Relaxed point defects in KSiGe2P3 (Pmc21)

Each is one defect in a periodic cell, named by the atoms that it adds and removes. Nearby atoms may have rearranged, and its site needn't be the most stable one. Unless it was free, the lattice is the bulk crystal's, which may come from another functional.

P in place of one K atom (Ge16K7P25Si8, charge -2), relaxed in r2SCAN:
56
Lattice="7.2292 9.2089 0 7.2292 -9.2089 0 7.2292 0 -10.5453" pbc="T T T"
Si 10.852 -1.574 -10.287
Si 14.467 -1.433 -10.293
Si 18.074 -1.422 -10.285
Si 14.462 7.648 -10.284
K 13.296 -5.778 -9.462
K 11.911 3.424 -9.481
K 16.241 3.435 -9.375
P 7.264 0.469 -9.343
P 10.819 0.452 -9.344
P 14.433 0.6 -9.329
P 18.104 0.612 -9.32
P 10.884 -3.175 -8.736
P 14.493 -3.01 -8.73
P 18.052 -2.998 -8.72
P 14.42 6.048 -8.733
Ge 9.04 -0.1 -7.902
Ge 12.638 -0.054 -7.916
Ge 16.267 0.017 -7.916
Ge 12.676 9.168 -7.91
Ge 9.039 -2.578 -7.284
Ge 12.678 -2.492 -7.291
Ge 16.268 -2.416 -7.28
Ge 12.634 6.731 -7.284
P 12.663 -7.426 -6.399
P 9.041 1.754 -6.422
P 12.649 1.77 -6.41
P 16.273 1.811 -6.373
Si 10.862 -7.795 -5.062
Si 7.244 1.418 -5.075
Si 10.84 1.411 -5.081
Si 14.452 1.41 -5.072
K 12.652 -3.432 -4.079
K 9.048 5.765 -4.096
K 12.67 5.775 -4.077
P 3.608 -0.568 -3.98
P 7.244 -0.56 -4.001
P 10.843 -0.563 -4.001
P 14.479 -0.57 -3.987
K 9.043 -3.481 -3.801
P 10.902 -6.15 -3.567
P 7.238 3.062 -3.562
P 10.847 3.057 -3.572
P 14.414 3.058 -3.584
Ge 5.428 0.027 -2.583
Ge 12.662 0.027 -2.587
Ge 9.044 0.089 -2.584
Ge 1.812 0.03 -2.498
Ge 9.035 -6.561 -2.117
Ge 5.459 2.518 -2.056
Ge 12.634 2.522 -2.067
Ge 9.046 2.562 -2.082
P 5.444 -1.827 -1.096
P 12.638 -1.817 -1.087
P 9.046 -1.737 -1.087
P 9.041 7.295 -1.087
P 8.987 -5.297 -0.376

P in place of one K atom (Ge16K7P25Si8, charge -4), relaxed in r2SCAN:
56
Lattice="7.2292 9.2089 0 7.2292 -9.2089 0 7.2292 0 -10.5453" pbc="T T T"
Si 10.849 -1.583 -10.337
Si 14.506 -1.628 -10.263
Si 18.032 -1.631 -10.263
Si 14.461 7.624 -10.336
K 13.335 -5.781 -9.519
K 11.988 3.427 -9.516
K 16.273 3.386 -9.459
P 7.261 0.441 -9.372
P 10.819 0.443 -9.373
P 14.46 0.464 -9.362
P 18.078 0.462 -9.366
P 10.905 -3.159 -8.758
P 14.404 6.048 -8.757
P 14.419 -3.056 -8.546
P 10.891 6.149 -8.548
Ge 9.041 -0.102 -7.924
Ge 12.638 -0.049 -7.917
Ge 16.27 -0.034 -7.904
Ge 12.669 9.159 -7.919
Ge 9.041 -2.598 -7.347
Ge 12.589 -2.457 -7.188
Ge 16.272 -2.442 -7.189
Ge 12.719 6.753 -7.189
P 12.64 -7.398 -6.431
P 9.038 1.743 -6.437
P 12.664 1.812 -6.429
P 16.266 1.785 -6.385
Si 10.854 -7.779 -5.059
Si 7.235 1.442 -5.08
Si 10.839 1.441 -5.079
Si 14.449 1.432 -5.057
P 3.654 -0.595 -4.065
P 14.419 -0.593 -4.064
K 5.495 -3.388 -4.024
K 9.038 -3.382 -4.016
K 12.575 -3.386 -4.017
K 9.033 5.788 -4.034
P 7.311 -0.481 -3.949
P 10.764 -0.48 -3.946
P 7.197 3.16 -3.661
P 10.875 3.161 -3.663
P 10.853 -6.115 -3.573
P 14.453 3.096 -3.57
Ge 5.44 0.035 -2.627
Ge 12.635 0.037 -2.624
Ge 1.808 0.015 -2.541
Ge 9.035 0.134 -2.363
Ge 9.036 2.686 -2.225
Ge 5.452 2.557 -2.135
Ge 12.62 2.56 -2.137
Ge 9.04 -6.407 -1.913
P 5.453 -1.819 -1.104
P 12.627 -1.82 -1.104
P 9.04 7.215 -1.102
P 9.04 -2.514 -0.9
P 9.043 -4.627 -0.352

P in place of one K atom (Ge16K7P25Si8, charge +1, atomic moments summing to 0.5 μB), relaxed in r2SCAN:
56
Lattice="7.2292 9.2089 0 7.2292 -9.2089 0 7.2292 0 -10.5453" pbc="T T T"
Si 10.816 -1.488 -10.405
Si 14.462 7.723 -10.406
Si 14.451 -1.327 -10.303
Si 18.06 -1.327 -10.304
P 9.028 1.932 -10.261
P 7.351 0.58 -9.432
P 10.7 0.579 -9.432
P 14.448 0.75 -9.378
P 18.063 0.75 -9.379
K 16.248 3.586 -9.403
K 13.078 -5.616 -9.338
K 12.205 3.596 -9.335
P 10.852 -2.985 -8.773
P 14.427 6.227 -8.774
P 14.473 -2.866 -8.71
P 18.041 -2.867 -8.711
Ge 12.59 -9.025 -7.939
Ge 12.692 0.184 -7.938
Ge 16.257 0.156 -7.935
Ge 9.026 -0.017 -7.82
Ge 9.025 -2.494 -7.298
Ge 12.638 -2.271 -7.324
Ge 16.258 -2.258 -7.269
Ge 12.644 6.94 -7.323
P 9.025 1.858 -6.371
P 12.642 -7.282 -6.335
P 12.64 1.928 -6.335
P 16.256 1.916 -6.338
Si 10.829 -7.768 -5.034
Si 14.453 1.441 -5.034
Si 7.225 1.453 -5.027
Si 10.827 1.453 -5.029
K 9.029 5.582 -4.255
K 12.587 -3.528 -4.155
P 3.668 -0.656 -4.173
P 14.384 -0.656 -4.175
K 12.688 5.681 -4.154
P 7.24 -0.588 -4.067
P 10.81 -0.587 -4.069
K 9.028 -3.5 -3.974
P 7.197 3.033 -3.447
P 10.856 3.032 -3.448
P 7.218 -6.255 -3.337
P 10.836 -6.256 -3.338
Ge 9.026 8.905 -2.813
Ge 5.42 -0.054 -2.66
Ge 12.63 -0.055 -2.664
Ge 9.025 0.033 -2.626
Ge 9.027 -7.179 -2.155
Ge 9.027 2.477 -2.003
Ge 5.465 2.357 -1.937
Ge 12.589 2.355 -1.939
P 9.024 7.225 -1.178
P 5.444 -1.829 -1.111
P 12.607 -1.829 -1.114
P 9.026 -1.744 -1.077

P in place of one K atom (Ge16K7P25Si8, charge -1, atomic moments summing to 0.4 μB), relaxed in r2SCAN:
56
Lattice="7.2292 9.2089 0 7.2292 -9.2089 0 7.2292 0 -10.5453" pbc="T T T"
Si 10.861 -1.503 -10.284
Si 14.465 -1.407 -10.296
Si 18.068 -1.413 -10.293
Si 14.444 7.702 -10.285
K 13.193 -5.75 -9.414
K 12.132 3.459 -9.416
K 16.278 3.47 -9.364
P 7.24 0.519 -9.337
P 10.833 0.524 -9.336
P 14.442 0.629 -9.328
P 18.091 0.623 -9.324
P 10.877 -3.114 -8.748
P 14.486 -2.995 -8.746
P 18.045 -3.004 -8.745
P 14.431 6.091 -8.749
Ge 9.037 -0.042 -7.916
Ge 12.649 -0.019 -7.906
Ge 16.264 0.029 -7.913
Ge 12.656 9.185 -7.906
Ge 9.039 -2.511 -7.311
Ge 12.676 -2.466 -7.298
Ge 16.267 -2.417 -7.298
Ge 12.628 6.736 -7.302
P 12.652 -7.405 -6.391
P 9.037 1.792 -6.417
P 12.652 1.805 -6.387
P 16.268 1.838 -6.373
Si 10.849 -7.766 -5.059
Si 7.24 1.428 -5.077
Si 10.833 1.426 -5.075
Si 14.457 1.446 -5.058
K 12.667 -3.446 -4.079
K 9.041 5.726 -4.114
K 12.649 5.765 -4.08
K 9.043 -3.444 -4.046
P 3.617 -0.561 -4.013
P 7.229 -0.568 -4.032
P 10.848 -0.569 -4.029
P 14.458 -0.56 -4.017
P 10.884 -6.144 -3.521
P 7.233 3.042 -3.534
P 10.844 3.04 -3.531
P 14.424 3.067 -3.516
Ge 1.806 -0.043 -2.58
Ge 5.434 0.027 -2.596
Ge 9.037 0.039 -2.613
Ge 12.645 0.025 -2.594
Ge 9.041 -6.771 -2.166
Ge 9.037 2.509 -2.053
Ge 5.457 2.499 -2.024
Ge 12.62 2.497 -2.022
P 5.439 -1.806 -1.095
P 9.037 -1.768 -1.092
P 12.635 -1.808 -1.094
P 9.039 7.352 -1.078
P 9.049 -5.839 -0.151

P in place of one K atom (Ge16K7P25Si8, charge -3, atomic moments summing to 0.5 μB), relaxed in r2SCAN:
56
Lattice="7.2292 9.2089 0 7.2292 -9.2089 0 7.2292 0 -10.5453" pbc="T T T"
Si 14.523 -1.691 -10.283
Si 18.013 -1.693 -10.283
Si 10.865 -1.56 -10.317
Si 14.443 7.647 -10.316
K 13.259 -5.79 -9.472
K 12.063 3.418 -9.472
K 16.269 3.364 -9.466
P 14.484 0.418 -9.391
P 18.052 0.417 -9.393
P 7.25 0.459 -9.356
P 10.828 0.461 -9.357
P 10.897 -3.164 -8.77
P 14.411 6.045 -8.768
P 14.426 -3.094 -8.547
P 10.884 6.111 -8.549
Ge 9.04 -0.1 -7.922
Ge 12.659 -0.07 -7.935
Ge 16.269 -0.062 -7.905
Ge 12.647 9.139 -7.936
Ge 9.04 -2.592 -7.361
Ge 12.589 -2.475 -7.206
Ge 16.272 -2.472 -7.187
Ge 12.717 6.735 -7.205
P 12.637 -7.423 -6.442
P 9.038 1.742 -6.437
P 12.667 1.787 -6.441
P 16.267 1.788 -6.404
Si 10.853 -7.748 -5.072
Si 7.235 1.433 -5.084
Si 10.84 1.433 -5.083
Si 14.452 1.462 -5.071
K 9.038 -3.339 -4.115
K 5.44 -3.345 -4.023
K 12.635 -3.344 -4.023
P 3.608 -0.503 -3.965
P 14.466 -0.501 -3.963
K 9.046 5.805 -4.005
P 7.287 -0.488 -3.949
P 10.786 -0.486 -3.946
P 7.208 3.151 -3.662
P 10.867 3.151 -3.66
P 10.886 -6.059 -3.604
P 14.42 3.151 -3.603
Ge 5.458 0.074 -2.582
Ge 12.615 0.077 -2.579
Ge 1.81 0.092 -2.462
Ge 9.035 0.091 -2.366
Ge 9.036 2.652 -2.218
Ge 9.039 -6.382 -2.087
Ge 5.469 2.604 -2.121
Ge 12.606 2.608 -2.12
P 5.45 -1.817 -1.106
P 12.628 -1.816 -1.106
P 9.039 7.308 -1.086
P 9.039 -2.647 -0.928
P 9.043 -4.811 -0.309

P in place of one Ge atom (Ge15K8P25Si8, charge -1), loosely relaxed in r2SCAN:
56
Lattice="7.2292 9.2089 0 7.2292 -9.2089 0 7.2292 0 -10.5453" pbc="T T T"
Si 14.452 -1.553 -10.427
Si 18.075 -1.554 -10.425
Si 10.845 -1.458 -10.361
Si 14.446 7.753 -10.365
K 12.564 -5.85 -9.293
K 16.26 -5.833 -9.313
P 14.586 0.391 -9.303
P 17.937 0.391 -9.302
P 7.166 0.538 -9.317
P 10.896 0.536 -9.312
K 16.263 3.345 -9.309
K 12.734 3.357 -9.295
P 14.409 -3.193 -8.934
P 10.889 6.013 -8.934
P 10.831 -3.084 -8.833
P 14.467 6.129 -8.835
P 16.261 -0.201 -7.997
Ge 12.72 -0.082 -7.867
Ge 9.029 -0.032 -7.924
Ge 12.575 9.127 -7.867
Ge 16.264 -2.597 -7.554
Ge 12.673 -2.586 -7.391
Ge 9.035 -2.495 -7.371
Ge 12.625 6.624 -7.392
P 12.608 -7.423 -6.388
P 9.033 1.786 -6.404
P 12.685 1.786 -6.387
P 16.262 2.542 -6.096
Si 7.204 1.439 -5.093
Si 10.861 1.442 -5.091
Si 10.751 -7.537 -5.014
Si 14.544 1.674 -5.014
K 9.039 -3.62 -4.24
K 9.031 5.821 -4.237
K 12.673 -3.43 -4.104
P 7.218 -0.573 -4.091
P 10.847 -0.572 -4.089
P 3.564 -0.422 -4.105
P 14.5 -0.42 -4.105
K 12.627 5.783 -4.104
P 7.225 3.048 -3.533
P 10.846 3.053 -3.533
P 7.137 -6.082 -3.326
P 10.93 -6.085 -3.324
Ge 9.032 0.002 -2.672
Ge 5.406 0.056 -2.679
Ge 12.659 0.059 -2.678
Ge 9.033 -9.113 -2.621
Ge 9.037 2.492 -2.08
Ge 9.033 -6.665 -1.961
Ge 5.532 2.465 -1.951
Ge 12.537 2.467 -1.95
P 9.035 -1.875 -1.218
P 5.378 -1.801 -1.199
P 12.685 -1.802 -1.203
P 9.032 7.442 -1.152

P in place of one Si atom (Ge16K8P25Si7, charge -1), relaxed in r2SCAN:
56
Lattice="7.2292 9.2089 0 7.2292 -9.2089 0 7.2292 0 -10.5453" pbc="T T T"
Si 18.159 -1.459 -10.368
Si 10.762 -1.432 -10.337
Si 14.471 7.804 -10.347
K 12.66 -5.735 -9.356
K 16.258 -5.725 -9.366
K 12.664 3.463 -9.354
P 18.093 0.544 -9.325
P 7.233 0.58 -9.268
P 10.819 0.56 -9.29
P 14.432 0.607 -9.3
K 16.263 3.46 -9.347
P 14.449 -2.903 -9.088
P 10.809 -3.055 -8.811
P 10.882 6.148 -8.82
P 14.463 6.177 -8.796
Ge 16.25 -0.05 -7.952
Ge 9.025 -0.038 -7.858
Ge 12.657 -0.042 -7.911
Ge 12.655 9.163 -7.877
Ge 12.721 -2.523 -7.474
Ge 16.195 -2.525 -7.496
Ge 9.029 -2.509 -7.309
Ge 12.659 6.695 -7.314
P 12.664 -7.435 -6.362
P 9.026 1.786 -6.353
P 12.64 1.798 -6.398
P 16.27 1.773 -6.417
Si 10.837 -7.769 -5.057
Si 14.456 1.44 -5.083
Si 7.231 1.409 -5.008
Si 10.85 1.458 -5.036
K 9.032 5.762 -4.175
K 9.046 -3.452 -4.075
K 12.642 -3.442 -4.13
P 3.601 -0.567 -4.05
P 10.861 -0.56 -4.06
P 14.46 -0.566 -4.059
P 7.229 -0.59 -3.959
K 12.655 5.764 -4.041
P 10.841 -6.152 -3.518
P 7.233 3.035 -3.479
P 10.839 3.056 -3.478
P 14.458 3.05 -3.533
Ge 9.026 -9.191 -2.63
Ge 5.377 0.005 -2.591
Ge 9.088 -0.029 -2.582
Ge 12.663 0.009 -2.629
Ge 9.029 -6.717 -2.056
Ge 5.404 2.481 -2.032
Ge 9.04 2.455 -2.009
Ge 12.669 2.479 -2.042
P 9.281 -1.892 -1.167
P 5.238 -1.807 -1.106
P 12.71 -1.805 -1.121
P 9.005 7.413 -1.119
P 7.214 -1.256 -0.056

P in place of one Ge atom (Ge39K20P61Si20, charge +1), relaxed in r2SCAN:
140
Lattice="-7.2292 9.2089 10.5453 -7.2292 9.2089 -10.5453 -10.8438 -9.2089 10.5453" pbc="T T T"
Ge -9.037 9.172 -7.897
Ge -9.037 6.71 -7.306
Ge -5.421 6.712 -7.308
P -9.036 11.012 -6.403
Si -10.846 10.663 -5.07
K -12.642 5.743 -4.112
K -9.033 5.757 -4.079
K -5.43 5.754 -4.084
P -10.842 8.652 -4.052
P -7.228 8.657 -4.043
P -10.85 12.264 -3.511
Ge -12.658 9.249 -2.645
Ge -9.038 9.25 -2.623
Ge -12.648 2.496 -2.046
Ge -9.036 2.478 -2.037
Ge -5.425 2.493 -2.045
Ge -12.658 11.709 -2.041
P -12.649 7.404 -1.142
P -9.042 7.411 -1.121
Si -14.463 7.797 0.153
Si -10.852 7.758 0.214
Si -7.23 7.753 0.216
Si -14.458 16.965 0.207
P -18.075 0.558 1.222
P -14.46 0.558 1.219
P -10.844 0.56 1.208
P -7.233 0.561 1.207
P -3.61 0.564 1.22
K -16.265 3.415 1.166
K -12.668 3.444 1.187
K -9.042 3.461 1.181
K -5.414 3.46 1.177
P -14.438 9.786 1.199
P -10.843 9.772 1.219
K -16.269 12.714 1.157
K -12.635 12.697 1.17
P -7.231 6.145 1.766
P -18.008 6.228 1.774
P -14.527 6.227 1.774
P -10.893 6.157 1.776
P -14.457 15.366 1.766
Ge -16.267 -0.034 2.645
Ge -12.648 -0.037 2.636
Ge -9.038 -0.031 2.635
Ge -5.425 -0.032 2.633
Ge -16.267 9.259 2.562
Ge -12.64 9.197 2.651
Ge -9.037 9.174 2.65
P -16.268 6.875 2.973
Ge -12.648 -2.496 3.235
Ge -9.04 -2.491 3.23
Ge -5.428 -2.492 3.232
Ge -9.05 6.707 3.242
Ge -5.412 6.709 3.239
Ge -12.68 6.748 3.276
P -16.268 1.805 4.14
P -12.655 1.806 4.127
P -9.036 1.812 4.125
P -5.418 1.807 4.128
P -12.651 11.024 4.145
P -9.037 11.015 4.139
P -16.265 10.972 4.155
Si -18.074 1.456 5.481
Si -14.457 1.459 5.473
Si -10.844 1.464 5.46
Si -7.227 1.464 5.462
Si -18.087 10.64 5.489
Si -14.444 10.64 5.489
Si -10.838 10.667 5.484
K -16.265 5.745 6.159
K -12.656 -3.459 6.436
K -9.036 -3.464 6.423
P -14.459 -0.551 6.491
P -10.846 -0.55 6.469
P -7.227 -0.553 6.467
K -19.896 5.745 6.523
K -12.637 5.75 6.523
K -9.028 5.756 6.466
K -5.425 5.756 6.466
P -18.076 8.632 6.495
P -14.452 8.633 6.495
P -21.686 8.654 6.489
P -10.839 8.653 6.491
P -7.227 8.656 6.491
P -18.069 3.069 7.026
P -14.46 3.068 7.024
P -10.84 3.061 7.022
P -7.228 3.062 7.024
P -21.686 12.271 7.032
P -18.064 12.254 7.029
P -14.467 12.253 7.029
P -10.843 12.27 7.036
Ge -16.261 0.047 7.922
Ge -12.645 0.047 7.9
Ge -9.035 0.054 7.875
Ge -19.881 9.236 7.922
Ge -16.264 9.222 7.918
Ge -12.645 9.234 7.922
Ge -9.032 9.244 7.92
Ge -12.648 -6.707 8.507
Ge -9.036 -6.709 8.498
Ge -19.878 2.508 8.501
Ge -16.263 2.517 8.5
Ge -12.647 2.51 8.495
Ge -9.035 2.503 8.494
P -16.261 -1.794 9.422
P -12.655 -1.798 9.403
P -9.037 -1.78 9.376
P -23.495 7.407 9.414
P -19.884 7.404 9.419
P -16.267 7.379 9.401
P -12.646 7.405 9.422
P -9.036 7.407 9.416
Si -10.84 -1.411 10.698
Si -18.07 7.751 10.748
Si -14.464 7.752 10.747
Si -14.452 -1.45 10.759
Si -21.69 7.755 10.754
Si -10.84 7.76 10.757
K -12.63 -5.765 11.745
P -10.868 0.578 11.743
K -19.872 3.467 11.725
K -16.275 3.471 11.72
K -12.669 3.491 11.713
P -18.074 0.556 11.771
P -14.463 0.565 11.763
P -14.41 -3.052 12.32
P -21.685 6.156 12.311
P -18.074 6.153 12.307
P -14.463 6.155 12.308
P -10.846 6.158 12.312
Ge -16.268 -0.033 13.197
Ge -12.666 -0.01 13.195
Ge -12.626 -2.459 13.822
P -16.265 1.809 14.685
P -12.65 1.817 14.69
Si -18.073 1.458 16.024
Si -14.462 1.458 16.027
P -18.074 3.064 17.576
Ge -16.264 0.034 18.463

One K vacancy (Ge40K19P60Si20, charge -1), relaxed in r2SCAN:
139
Lattice="-7.2292 9.2089 10.5453 -7.2292 9.2089 -10.5453 -10.8438 -9.2089 10.5453" pbc="T T T"
Ge -9.026 9.16 -7.927
Ge -9.041 6.7 -7.326
Ge -5.422 6.717 -7.32
P -9.031 10.995 -6.424
Si -10.838 10.657 -5.085
K -12.665 5.756 -4.086
K -9.039 5.763 -4.099
K -5.417 5.763 -4.101
P -10.844 8.654 -4.056
P -7.226 8.655 -4.052
P -14.472 3.058 -3.482
P -10.841 3.074 -3.513
P -7.229 3.076 -3.519
P -10.838 12.267 -3.532
Ge -9.035 9.246 -2.631
Ge -12.65 9.258 -2.636
Ge -5.423 2.513 -2.051
Ge -12.651 11.726 -2.059
Ge -12.638 2.507 -2.035
Ge -9.032 2.515 -2.045
P -12.656 7.43 -1.135
P -9.041 7.41 -1.132
Si -10.85 7.749 0.211
Si -7.228 7.742 0.205
Si -14.463 7.794 0.207
Si -14.457 16.923 0.197
P -18.066 0.518 1.181
P -14.467 0.517 1.179
P -10.859 0.564 1.201
P -7.231 0.566 1.206
P -3.603 0.565 1.202
K -13.107 3.447 1.159
K -9.132 3.455 1.167
K -5.324 3.458 1.162
P -14.458 9.809 1.212
P -10.837 9.767 1.214
K -16.27 12.675 1.163
K -12.645 12.661 1.174
P -10.879 6.131 1.749
P -7.227 6.128 1.747
P -18.046 6.2 1.759
P -14.49 6.201 1.758
P -14.457 15.332 1.763
Ge -16.267 -0.028 2.61
Ge -12.664 -0.048 2.618
Ge -9.047 -0.03 2.624
Ge -5.416 -0.031 2.622
Ge -16.268 9.212 2.64
Ge -12.656 9.196 2.636
Ge -9.037 9.158 2.643
Ge -12.649 -2.509 3.224
Ge -9.037 -2.494 3.226
Ge -5.427 -2.494 3.222
Ge -16.268 6.75 3.232
Ge -12.677 6.735 3.216
Ge -9.052 6.683 3.21
Ge -5.404 6.683 3.212
P -16.269 1.813 4.103
P -12.658 1.789 4.119
P -9.041 1.804 4.123
P -5.418 1.8 4.124
P -16.267 11.048 4.138
P -12.649 11.03 4.136
P -9.028 10.999 4.139
Si -18.06 1.447 5.454
Si -14.474 1.448 5.451
Si -10.851 1.456 5.459
Si -7.23 1.46 5.46
Si -18.073 10.685 5.475
Si -14.46 10.685 5.471
Si -10.842 10.668 5.471
K -19.879 5.762 6.431
K -16.269 5.758 6.432
K -12.66 5.766 6.435
K -9.038 5.765 6.446
K -5.417 5.763 6.439
K -12.642 -3.453 6.464
K -9.04 -3.451 6.478
P -14.457 -0.553 6.489
P -10.845 -0.546 6.488
P -7.23 -0.542 6.487
P -21.69 8.664 6.499
P -18.07 8.668 6.482
P -14.459 8.67 6.481
P -10.846 8.659 6.488
P -7.222 8.658 6.503
P -18.072 3.056 7.011
P -14.464 3.057 7.009
P -10.851 3.07 7.006
P -7.228 3.07 7.009
P -10.845 12.274 7.021
P -10.834 -6.154 7.057
Ge -16.261 0.036 7.917
Ge -12.653 0.048 7.911
Ge -9.038 0.061 7.907
Ge -19.876 9.25 7.916
Ge -9.038 9.246 7.918
Ge -16.265 9.259 7.909
Ge -12.652 9.257 7.91
Ge -12.664 -6.704 8.506
Ge -19.874 2.506 8.49
Ge -16.267 2.508 8.489
Ge -12.656 2.516 8.484
Ge -9.041 2.525 8.481
Ge -9.04 -6.686 8.598
P -16.259 -1.8 9.415
P -12.645 -1.78 9.414
P -9.039 -1.759 9.41
P -23.494 7.378 9.394
P -19.873 7.396 9.398
P -16.266 7.417 9.401
P -12.653 7.416 9.403
P -9.044 7.395 9.401
Si -21.688 7.712 10.742
Si -18.074 7.756 10.744
Si -14.46 7.763 10.741
Si -10.845 7.759 10.743
Si -14.451 -1.46 10.758
Si -10.841 -1.414 10.755
K -12.204 -5.76 11.703
K -19.869 3.445 11.732
K -16.258 3.449 11.731
K -12.66 3.461 11.72
P -18.072 0.544 11.766
P -14.465 0.559 11.761
P -10.849 0.601 11.762
P -14.422 -3.078 12.295
P -21.686 6.121 12.309
P -18.067 6.146 12.295
P -10.852 6.149 12.293
P -14.462 6.156 12.294
Ge -16.263 -0.051 13.19
Ge -12.651 -0.009 13.189
Ge -12.628 -2.473 13.764
P -16.268 1.792 14.687
P -12.659 1.824 14.693
Si -18.069 1.46 16.039
Si -14.464 1.47 16.039
Ge -16.262 0.051 18.486
